Relaxed structures from a DFT study of Ga on Al's site at the threading mixed (a+c) dislocation in AlN (P63mc)

They can include metastable forms and reference structures, such as a clean host or a free molecule. Learned potentials proposed many of the starting structures, and made any amorphous part.

The defect in the perfect supercell (Al335GaN336, charge -2), relaxed in r2SCAN:
672
Lattice="17.088 -18.8346 0 20.1949 18.8346 0 0 0 9.9566" pbc="T T T"
N 17.088 -17.041 1.942
N 15.535 -14.349 1.881
N 18.641 -14.349 1.881
N 21.749 -14.35 1.881
N 10.873 -11.659 1.882
N 13.98 -11.658 1.882
N 17.088 -11.658 1.881
N 20.196 -11.658 1.882
N 23.303 -11.659 1.882
N 9.32 -8.969 1.883
N 12.427 -8.968 1.883
N 15.534 -8.968 1.882
N 18.642 -8.968 1.882
N 21.749 -8.968 1.883
N 24.856 -8.969 1.883
N 7.767 -6.279 1.883
N 10.874 -6.278 1.883
N 13.981 -6.278 1.883
N 17.088 -6.278 1.883
N 20.195 -6.278 1.883
N 23.302 -6.278 1.884
N 26.409 -6.278 1.883
N 29.515 -6.279 1.883
N 6.214 -3.589 1.882
N 9.321 -3.588 1.883
N 12.428 -3.588 1.883
N 15.535 -3.587 1.884
N 18.641 -3.587 1.884
N 21.748 -3.587 1.884
N 24.855 -3.588 1.884
N 27.962 -3.588 1.883
N 31.068 -3.589 1.882
N 1.555 -0.898 1.881
N 4.662 -0.898 1.881
N 7.768 -0.897 1.882
N 10.875 -0.897 1.883
N 13.981 -0.897 1.884
N 17.088 -0.897 1.884
N 20.195 -0.897 1.884
N 23.301 -0.897 1.884
N 26.408 -0.897 1.883
N 29.514 -0.897 1.882
N 32.621 -0.898 1.881
N 35.728 -0.898 1.881
N 3.108 1.793 1.881
N 6.216 1.794 1.882
N 9.322 1.794 1.883
N 12.428 1.794 1.884
N 15.535 1.794 1.884
N 18.641 1.794 1.884
N 21.748 1.793 1.884
N 24.854 1.794 1.884
N 27.961 1.794 1.883
N 31.067 1.794 1.882
N 34.175 1.792 1.881
N 7.768 4.485 1.883
N 10.875 4.484 1.883
N 13.981 4.484 1.884
N 17.088 4.484 1.884
N 20.195 4.484 1.884
N 23.301 4.484 1.884
N 26.408 4.484 1.883
N 29.515 4.484 1.882
N 32.622 4.485 1.881
N 9.321 7.175 1.883
N 12.428 7.175 1.884
N 15.535 7.174 1.884
N 18.641 7.174 1.884
N 21.748 7.174 1.884
N 24.855 7.175 1.883
N 27.961 7.175 1.883
N 10.874 9.865 1.884
N 13.981 9.865 1.884
N 17.088 9.865 1.883
N 20.195 9.865 1.883
N 23.302 9.865 1.883
N 26.409 9.865 1.883
N 15.534 12.555 1.883
N 18.641 12.555 1.882
N 21.748 12.555 1.882
N 24.856 12.555 1.883
N 17.087 15.245 1.882
N 20.195 15.246 1.881
N 23.302 15.245 1.882
Al 13.981 -15.247 2.469
Al 17.088 -15.239 2.483
Al 20.195 -15.247 2.469
Al 12.427 -12.556 2.471
Al 15.534 -12.554 2.47
Al 18.642 -12.554 2.47
Al 21.749 -12.556 2.471
Al 10.874 -9.866 2.472
Al 13.98 -9.865 2.472
Al 17.088 -9.865 2.471
Al 20.195 -9.865 2.472
Al 23.302 -9.866 2.472
Al 26.409 -9.866 2.473
Al 9.321 -7.175 2.472
Al 12.427 -7.175 2.472
Al 15.534 -7.175 2.472
Al 18.641 -7.175 2.472
Al 21.748 -7.175 2.473
Al 24.855 -7.175 2.473
Al 27.962 -7.176 2.473
Al 4.661 -4.486 2.472
Al 7.767 -4.485 2.472
Al 10.874 -4.484 2.473
Al 13.981 -4.484 2.473
Al 17.088 -4.484 2.473
Al 20.195 -4.484 2.473
Al 23.302 -4.484 2.473
Al 26.408 -4.485 2.473
Al 29.515 -4.485 2.472
Al 3.108 -1.796 2.47
Al 6.215 -1.794 2.471
Al 9.321 -1.794 2.472
Al 12.428 -1.794 2.473
Al 15.534 -1.794 2.473
Al 18.641 -1.794 2.474
Al 21.748 -1.794 2.474
Al 24.855 -1.794 2.473
Al 27.961 -1.794 2.472
Al 31.068 -1.795 2.471
Al 34.174 -1.796 2.47
Al 1.56 0.893 2.483
Al 4.662 0.896 2.47
Al 7.768 0.897 2.472
Al 10.875 0.897 2.473
Al 13.981 0.897 2.473
Al 17.088 0.897 2.474
Al 20.195 0.897 2.474
Al 23.301 0.897 2.473
Al 26.408 0.897 2.473
Al 29.514 0.896 2.472
Al 32.62 0.896 2.47
Al 35.722 0.893 2.483
Al 6.214 3.588 2.471
Al 9.321 3.587 2.472
Al 12.428 3.587 2.473
Al 15.535 3.587 2.474
Al 18.641 3.587 2.474
Al 21.748 3.587 2.474
Al 24.855 3.587 2.473
Al 27.962 3.587 2.472
Al 31.068 3.588 2.471
Al 7.768 6.278 2.472
Al 10.874 6.278 2.473
Al 13.981 6.278 2.473
Al 17.088 6.278 2.474
Al 20.195 6.278 2.473
Al 23.302 6.278 2.473
Al 26.408 6.278 2.473
Al 29.515 6.278 2.472
Al 12.428 8.968 2.473
Al 15.534 8.968 2.473
Al 18.641 8.968 2.473
Al 21.748 8.968 2.473
Al 24.855 8.968 2.473
Al 27.962 8.969 2.472
Al 13.981 11.659 2.473
Al 17.088 11.659 2.472
Al 20.195 11.659 2.472
Al 23.302 11.659 2.472
Al 26.409 11.659 2.472
Al 15.534 14.349 2.472
Al 18.641 14.349 2.471
Al 21.748 14.349 2.471
Al 20.195 17.041 2.469
N 13.979 -15.246 4.368
N 17.088 -15.241 4.38
N 20.196 -15.246 4.368
N 12.427 -12.556 4.371
N 15.534 -12.554 4.369
N 18.642 -12.554 4.369
N 21.749 -12.556 4.371
N 10.874 -9.865 4.372
N 13.98 -9.864 4.371
N 17.088 -9.864 4.371
N 20.195 -9.864 4.371
N 23.302 -9.865 4.372
N 26.409 -9.866 4.372
N 9.321 -7.175 4.372
N 12.427 -7.174 4.372
N 15.534 -7.174 4.372
N 18.641 -7.174 4.372
N 21.749 -7.174 4.372
N 24.855 -7.175 4.373
N 27.962 -7.176 4.373
N 4.661 -4.486 4.371
N 7.768 -4.485 4.372
N 10.874 -4.484 4.372
N 13.981 -4.484 4.373
N 17.088 -4.484 4.373
N 20.195 -4.484 4.373
N 23.302 -4.484 4.373
N 26.408 -4.485 4.373
N 29.515 -4.485 4.372
N 3.109 -1.796 4.369
N 6.215 -1.795 4.371
N 9.321 -1.794 4.372
N 12.428 -1.794 4.373
N 15.535 -1.794 4.373
N 18.641 -1.794 4.373
N 21.748 -1.794 4.373
N 24.855 -1.794 4.373
N 27.961 -1.794 4.372
N 31.068 -1.795 4.371
N 34.174 -1.796 4.369
N 1.558 0.894 4.38
N 4.663 0.896 4.369
N 7.769 0.897 4.371
N 10.875 0.897 4.372
N 13.981 0.897 4.373
N 17.088 0.897 4.373
N 20.195 0.897 4.373
N 23.301 0.897 4.373
N 26.408 0.897 4.372
N 29.514 0.896 4.371
N 32.62 0.896 4.369
N 35.724 0.894 4.38
N 6.215 3.588 4.371
N 9.321 3.587 4.372
N 12.428 3.587 4.373
N 15.535 3.587 4.373
N 18.641 3.587 4.373
N 21.748 3.587 4.373
N 24.855 3.587 4.373
N 27.961 3.587 4.372
N 31.068 3.588 4.371
N 7.768 6.278 4.372
N 10.874 6.278 4.373
N 13.981 6.278 4.373
N 17.088 6.278 4.373
N 20.195 6.278 4.373
N 23.301 6.278 4.373
N 26.408 6.278 4.372
N 29.515 6.278 4.372
N 12.428 8.968 4.373
N 15.534 8.968 4.373
N 18.641 8.968 4.373
N 21.748 8.968 4.373
N 24.855 8.968 4.372
N 27.962 8.969 4.372
N 13.98 11.659 4.372
N 17.088 11.658 4.372
N 20.195 11.658 4.372
N 23.302 11.658 4.372
N 26.409 11.659 4.372
N 15.533 14.349 4.371
N 18.641 14.349 4.371
N 21.748 14.349 4.371
N 20.195 17.039 4.368
Al 17.088 -17.041 4.958
Al 15.531 -14.347 4.96
Al 18.645 -14.347 4.96
Al 21.749 -14.35 4.96
Al 10.874 -11.659 4.961
Al 13.98 -11.658 4.96
Al 17.088 -11.659 4.96
Al 20.196 -11.658 4.96
Al 23.302 -11.659 4.961
Al 9.32 -8.969 4.961
Al 12.427 -8.968 4.961
Al 15.534 -8.968 4.961
Al 18.641 -8.968 4.961
Al 21.749 -8.968 4.961
Al 24.855 -8.969 4.962
Al 7.767 -6.279 4.961
Al 10.874 -6.278 4.962
Al 13.981 -6.278 4.962
Al 17.088 -6.278 4.962
Al 20.195 -6.278 4.962
Al 23.302 -6.278 4.962
Al 26.409 -6.278 4.962
Al 29.515 -6.279 4.962
Al 6.214 -3.588 4.961
Al 9.321 -3.588 4.961
Al 12.428 -3.587 4.962
Al 15.534 -3.587 4.962
Al 18.641 -3.587 4.962
Al 21.748 -3.587 4.962
Al 24.855 -3.588 4.962
Al 27.962 -3.588 4.962
Al 31.068 -3.588 4.961
Al 1.554 -0.902 4.96
Al 4.661 -0.897 4.96
Al 7.768 -0.897 4.961
Al 10.874 -0.897 4.962
Al 13.981 -0.897 4.962
Al 17.088 -0.897 4.963
Al 20.195 -0.897 4.963
Al 23.302 -0.897 4.963
Al 26.408 -0.897 4.962
Al 29.515 -0.897 4.961
Al 32.622 -0.898 4.96
Al 35.728 -0.902 4.96
Al 3.111 1.795 4.96
Al 6.215 1.794 4.96
Al 9.322 1.794 4.961
Al 12.428 1.794 4.962
Al 15.535 1.794 4.963
Al 18.641 1.794 4.963
Al 21.748 1.794 4.963
Al 24.855 1.794 4.962
Al 27.961 1.794 4.961
Al 31.067 1.794 4.96
Al 34.171 1.795 4.96
Al 7.768 4.484 4.961
Al 10.874 4.484 4.962
Al 13.981 4.484 4.963
Al 17.088 4.484 4.963
Al 20.195 4.484 4.963
Al 23.301 4.484 4.962
Al 26.408 4.484 4.962
Al 29.515 4.484 4.961
Al 32.621 4.485 4.96
Al 9.321 7.175 4.962
Al 12.428 7.175 4.962
Al 15.534 7.175 4.963
Al 18.641 7.175 4.962
Al 21.748 7.175 4.962
Al 24.855 7.175 4.962
Al 27.962 7.175 4.962
Al 10.874 9.866 4.962
Al 13.981 9.865 4.962
Al 17.088 9.865 4.962
Al 20.195 9.865 4.962
Al 23.302 9.865 4.962
Al 26.409 9.865 4.962
Al 15.534 12.555 4.961
Al 18.641 12.555 4.961
Al 21.748 12.556 4.961
Al 24.855 12.555 4.961
Al 17.087 15.245 4.96
Al 20.195 15.246 4.96
Al 23.302 15.245 4.96
N 17.088 -17.041 6.86
N 15.53 -14.347 6.856
N 18.646 -14.347 6.856
N 21.75 -14.349 6.86
N 10.873 -11.659 6.86
N 13.98 -11.658 6.859
N 17.088 -11.659 6.86
N 20.196 -11.658 6.86
N 23.303 -11.659 6.861
N 9.32 -8.969 6.861
N 12.427 -8.968 6.861
N 15.534 -8.968 6.861
N 18.642 -8.968 6.861
N 21.749 -8.968 6.861
N 24.856 -8.969 6.862
N 7.767 -6.279 6.861
N 10.874 -6.278 6.861
N 13.981 -6.278 6.861
N 17.088 -6.278 6.861
N 20.195 -6.278 6.862
N 23.302 -6.278 6.862
N 26.409 -6.278 6.862
N 29.515 -6.279 6.861
N 6.214 -3.588 6.86
N 9.321 -3.588 6.861
N 12.428 -3.588 6.862
N 15.535 -3.587 6.862
N 18.641 -3.587 6.862
N 21.748 -3.587 6.862
N 24.855 -3.588 6.862
N 27.962 -3.588 6.861
N 31.068 -3.589 6.861
N 1.554 -0.903 6.856
N 4.661 -0.898 6.86
N 7.768 -0.897 6.861
N 10.875 -0.897 6.862
N 13.981 -0.897 6.862
N 17.088 -0.897 6.862
N 20.195 -0.897 6.863
N 23.301 -0.897 6.862
N 26.408 -0.897 6.862
N 29.514 -0.897 6.861
N 32.621 -0.898 6.86
N 35.729 -0.903 6.856
N 3.112 1.796 6.856
N 6.216 1.794 6.86
N 9.322 1.794 6.861
N 12.428 1.794 6.862
N 15.535 1.794 6.862
N 18.641 1.794 6.863
N 21.748 1.793 6.862
N 24.854 1.794 6.862
N 27.961 1.794 6.861
N 31.067 1.794 6.859
N 34.171 1.796 6.856
N 7.769 4.485 6.861
N 10.875 4.484 6.862
N 13.981 4.484 6.862
N 17.088 4.484 6.863
N 20.195 4.484 6.862
N 23.301 4.484 6.862
N 26.408 4.484 6.862
N 29.514 4.484 6.861
N 32.621 4.485 6.86
N 9.321 7.175 6.861
N 12.428 7.175 6.862
N 15.535 7.174 6.862
N 18.641 7.174 6.862
N 21.748 7.174 6.862
N 24.855 7.174 6.862
N 27.961 7.175 6.861
N 10.874 9.865 6.862
N 13.981 9.865 6.862
N 17.088 9.864 6.862
N 20.195 9.865 6.861
N 23.302 9.865 6.861
N 26.409 9.865 6.861
N 15.534 12.555 6.861
N 18.641 12.555 6.861
N 21.748 12.555 6.861
N 24.856 12.555 6.861
N 17.087 15.245 6.859
N 20.195 15.245 6.86
N 23.303 15.245 6.859
Al 13.98 -15.247 7.448
Al 17.088 -15.242 7.437
Al 20.196 -15.247 7.448
Al 12.427 -12.556 7.449
Al 15.533 -12.555 7.449
Al 18.642 -12.555 7.449
Al 21.749 -12.556 7.449
Al 13.98 -9.865 7.45
Al 17.088 -9.865 7.45
Al 20.195 -9.865 7.45
Al 4.661 -4.486 7.45
Al 3.108 -1.796 7.449
Al 6.214 -1.795 7.449
Al 31.068 -1.795 7.45
Al 34.175 -1.796 7.449
Al 1.558 0.894 7.437
Al 4.662 0.897 7.449
Al 7.769 0.897 7.45
Al 29.514 0.896 7.45
Al 32.62 0.897 7.449
Al 35.725 0.894 7.437
Al 6.215 3.587 7.449
Al 31.068 3.587 7.449
Al 15.533 14.349 7.45
Al 18.641 14.349 7.449
Al 21.749 14.349 7.449
Al 20.195 17.039 7.448
Al 10.874 -9.866 7.45
Al 23.302 -9.865 7.451
Al 26.409 -9.866 7.451
Al 9.321 -7.175 7.451
Al 12.427 -7.175 7.451
Al 15.534 -7.175 7.451
Al 18.641 -7.175 7.451
Al 21.748 -7.175 7.451
Al 24.855 -7.175 7.451
Al 27.962 -7.176 7.451
Al 7.767 -4.485 7.45
Al 10.874 -4.484 7.451
Al 13.981 -4.484 7.451
Al 17.088 -4.484 7.451
Al 20.195 -4.484 7.451
Al 23.302 -4.484 7.451
Al 26.408 -4.485 7.451
Al 29.515 -4.485 7.451
Al 9.321 -1.794 7.451
Al 12.428 -1.794 7.451
Al 15.535 -1.794 7.452
Al 18.641 -1.794 7.452
Al 21.748 -1.794 7.452
Al 24.855 -1.794 7.451
Al 27.961 -1.794 7.451
Al 10.875 0.897 7.451
Al 13.981 0.897 7.452
Al 17.088 0.897 7.452
Al 20.195 0.897 7.452
Al 23.301 0.897 7.452
Al 26.408 0.897 7.451
Al 9.321 3.587 7.451
Al 12.428 3.587 7.451
Al 15.535 3.587 7.452
Al 18.641 3.587 7.452
Al 21.748 3.587 7.452
Al 24.855 3.587 7.451
Al 27.961 3.587 7.451
Al 7.768 6.278 7.45
Al 10.874 6.278 7.451
Al 13.981 6.278 7.452
Al 17.088 6.278 7.452
Al 20.195 6.278 7.452
Al 23.302 6.278 7.451
Al 26.408 6.278 7.451
Al 29.515 6.278 7.45
Al 12.427 8.968 7.451
Al 15.534 8.968 7.451
Al 18.641 8.968 7.451
Al 21.748 8.968 7.451
Al 24.855 8.968 7.451
Al 27.962 8.969 7.451
Al 13.98 11.659 7.451
Al 17.088 11.659 7.451
Al 20.195 11.659 7.45
Al 23.302 11.659 7.45
Al 26.409 11.659 7.45
N 13.98 -15.247 9.349
N 17.088 -15.2 9.329
N 20.196 -15.247 9.349
N 12.426 -12.555 9.349
N 21.75 -12.555 9.349
N 15.531 -12.549 9.348
N 18.645 -12.549 9.348
N 10.874 -9.865 9.35
N 13.98 -9.863 9.349
N 17.088 -9.863 9.349
N 20.196 -9.863 9.35
N 4.662 -4.488 9.349
N 3.112 -1.801 9.348
N 6.216 -1.795 9.349
N 31.067 -1.795 9.349
N 34.171 -1.801 9.348
N 1.594 0.873 9.329
N 4.669 0.896 9.348
N 7.771 0.896 9.349
N 29.512 0.896 9.35
N 32.614 0.896 9.348
N 35.689 0.873 9.329
N 6.216 3.588 9.349
N 31.067 3.588 9.349
N 29.515 6.278 9.35
N 15.532 14.347 9.349
N 18.641 14.348 9.349
N 21.749 14.348 9.349
N 20.195 17.04 9.349
N 23.302 -9.865 9.35
N 26.409 -9.866 9.351
N 9.321 -7.175 9.35
N 12.427 -7.174 9.35
N 15.534 -7.174 9.35
N 18.642 -7.174 9.35
N 21.749 -7.174 9.351
N 24.855 -7.175 9.351
N 27.962 -7.176 9.351
N 7.768 -4.485 9.35
N 10.874 -4.484 9.35
N 13.981 -4.484 9.351
N 17.088 -4.484 9.351
N 20.195 -4.484 9.351
N 23.302 -4.484 9.351
N 26.408 -4.485 9.351
N 29.514 -4.485 9.35
N 9.322 -1.794 9.35
N 12.428 -1.794 9.351
N 15.535 -1.794 9.351
N 18.641 -1.793 9.351
N 21.748 -1.794 9.351
N 24.854 -1.794 9.351
N 27.961 -1.794 9.35
N 10.876 0.897 9.351
N 13.982 0.897 9.351
N 17.088 0.897 9.352
N 20.195 0.897 9.352
N 23.301 0.897 9.351
N 26.407 0.897 9.351
N 9.322 3.588 9.35
N 12.428 3.587 9.351
N 15.535 3.587 9.352
N 18.641 3.587 9.352
N 21.748 3.587 9.351
N 24.854 3.587 9.351
N 27.961 3.588 9.35
N 7.768 6.279 9.35
N 10.875 6.278 9.351
N 13.981 6.278 9.351
N 17.088 6.278 9.351
N 20.195 6.278 9.351
N 23.301 6.278 9.351
N 26.408 6.278 9.351
N 12.427 8.968 9.351
N 15.534 8.968 9.351
N 18.641 8.968 9.351
N 21.748 8.968 9.351
N 24.855 8.968 9.351
N 27.962 8.968 9.35
N 13.98 11.658 9.351
N 17.087 11.658 9.35
N 20.195 11.658 9.35
N 23.302 11.658 9.35
N 26.409 11.658 9.35
Ga 17.088 -17.041 9.945
Al 15.53 -14.341 9.938
Al 18.646 -14.341 9.938
Al 21.75 -14.349 9.938
Al 10.873 -11.659 9.939
Al 13.978 -11.656 9.938
Al 17.088 -11.657 9.937
Al 20.197 -11.656 9.939
Al 23.303 -11.659 9.939
Al 9.32 -8.969 9.94
Al 12.426 -8.967 9.939
Al 15.534 -8.968 9.939
Al 18.642 -8.968 9.939
Al 21.749 -8.967 9.94
Al 24.856 -8.969 9.94
Al 7.767 -6.279 9.94
Al 10.874 -6.278 9.94
Al 13.981 -6.278 9.94
Al 17.088 -6.278 9.94
Al 20.195 -6.278 9.94
Al 23.302 -6.278 9.94
Al 26.409 -6.278 9.94
Al 29.515 -6.279 9.94
Al 6.214 -3.589 9.939
Al 9.321 -3.588 9.94
Al 12.428 -3.587 9.94
Al 15.534 -3.587 9.94
Al 18.641 -3.587 9.941
Al 21.748 -3.587 9.941
Al 24.855 -3.588 9.94
Al 27.962 -3.588 9.94
Al 31.068 -3.589 9.939
Al 1.559 -0.906 9.938
Al 4.662 -0.898 9.937
Al 7.768 -0.897 9.939
Al 10.875 -0.897 9.94
Al 13.981 -0.897 9.941
Al 17.088 -0.897 9.941
Al 20.195 -0.897 9.941
Al 23.301 -0.897 9.941
Al 26.408 -0.897 9.94
Al 29.514 -0.897 9.939
Al 32.62 -0.898 9.937
Al 35.724 -0.906 9.938
Al 3.117 1.793 9.938
Al 6.218 1.794 9.939
Al 9.322 1.794 9.94
Al 12.428 1.794 9.941
Al 15.535 1.794 9.941
Al 18.641 1.794 9.941
Al 21.748 1.794 9.941
Al 24.854 1.794 9.941
Al 27.96 1.794 9.94
Al 31.064 1.794 9.939
Al 34.166 1.793 9.938
Al 7.768 4.485 9.939
Al 10.875 4.484 9.94
Al 13.981 4.484 9.941
Al 17.088 4.484 9.941
Al 20.195 4.484 9.941
Al 23.301 4.484 9.941
Al 26.408 4.484 9.94
Al 29.514 4.485 9.939
Al 32.621 4.485 9.938
Al 9.321 7.175 9.94
Al 12.428 7.175 9.941
Al 15.534 7.175 9.941
Al 18.641 7.174 9.941
Al 21.748 7.175 9.941
Al 24.855 7.175 9.94
Al 27.962 7.175 9.94
Al 10.874 9.866 9.94
Al 13.981 9.865 9.94
Al 17.088 9.865 9.94
Al 20.195 9.865 9.94
Al 23.302 9.865 9.94
Al 26.409 9.865 9.94
Al 15.534 12.554 9.94
Al 18.641 12.555 9.939
Al 21.748 12.555 9.939
Al 24.856 12.555 9.939
Al 17.086 15.243 9.938
Al 20.195 15.245 9.938
Al 23.304 15.243 9.938
